Relaxed surfaces of Rh3Bi2S2 (R-3m)

Miller indices refer to the conventional cell with roughly a = 5.7 Å, c = 13.6 Å. A slab's termination, or an adsorbate's site, needn't be the most stable one. Unless it was free, the lattice is the bulk crystal's, which may come from another functional.

A (0001) slab (16 Bi, 24 Rh and 16 S atoms), relaxed in r2SCAN:
56
Lattice="5.9042 0 0 0 10.2264 0 0 0 32.365" pbc="T T F"
Bi 0 6.815 7.353
S 0 3.286 7.869
S 2.952 8.653 7.856
Rh 0 5.062 9.372
Rh 1.507 7.693 9.402
Rh 4.397 7.693 9.402
Bi 0 0.058 9.615
Rh 1.43 2.583 9.58
Rh 4.474 2.583 9.58
Bi 2.952 5.049 9.629
Rh 2.952 10.195 9.607
S 0 6.803 10.977
S 2.952 1.727 11.052
Bi 0 3.403 11.726
Bi 2.952 8.529 11.73
S 2.952 5.115 12.404
S 0 10.218 12.388
Rh 0 1.712 13.924
Bi 2.952 1.708 13.912
Bi 0 6.813 13.903
Rh 1.483 9.364 13.927
Rh 4.421 9.364 13.927
Rh 1.473 4.26 13.978
Rh 4.431 4.26 13.978
Rh 2.952 6.818 13.976
S 0 3.396 15.515
S 2.952 8.528 15.515
Bi 0 -0.001 16.19
Bi 2.952 5.115 16.175
S 2.952 1.719 16.849
S 0 6.813 16.849
Rh 1.479 0.855 18.385
Rh 4.425 0.855 18.385
Rh 2.952 3.402 18.441
Rh 1.469 5.977 18.437
Rh 4.435 5.977 18.437
Rh 0 8.523 18.389
Bi 0 3.406 18.452
Bi 2.952 8.527 18.461
S 0 0 19.96
S 2.952 5.122 19.976
Bi 2.952 1.71 20.638
Bi 0 6.811 20.635
S 0 3.385 21.312
S 2.952 8.536 21.388
Bi 0 0.063 22.735
Bi 2.952 5.054 22.749
Rh 1.522 2.53 22.785
Rh 4.382 2.53 22.785
Rh 0 5.143 22.757
Rh 2.952 0.051 22.992
Rh 1.445 7.645 22.963
Rh 4.459 7.645 22.963
S 2.952 1.826 24.495
S 0 6.685 24.508
Bi 2.952 8.524 25.011

A (0001) slab (8 Bi, 12 Rh and 8 S atoms, net moment 0.7 μB), relaxed in r2SCAN with the first 14 atoms held:
28
Lattice="5.9042 0 0 -2.9521 5.1132 0 0 0 31.6943" pbc="T T F"
Bi 0 3.409 11.706
S 0 0 12.377
Rh 0 1.704 13.944
Bi 2.952 1.704 13.944
Rh -1.476 4.261 13.944
Rh 1.476 4.261 13.944
S 0 3.409 15.512
Bi 0 0 16.183
S 2.952 1.704 16.853
Rh 1.476 0.852 18.421
Rh 4.428 0.852 18.421
Bi 0 3.409 18.421
Rh 2.952 3.409 18.421
S 0 0 19.988
Bi 2.952 1.704 7.373
S 0 3.409 7.801
Rh -1.443 2.576 9.416
Rh 1.443 2.576 9.416
Rh 0 5.075 9.416
Bi 0 0 9.655
S 2.952 1.704 10.987
Bi 2.952 1.704 20.646
S 0 3.409 21.305
Bi 0 0 22.834
Rh 2.952 0.048 22.795
Rh 1.518 2.532 22.795
Rh 4.386 2.532 22.795
S 2.952 1.704 24.427
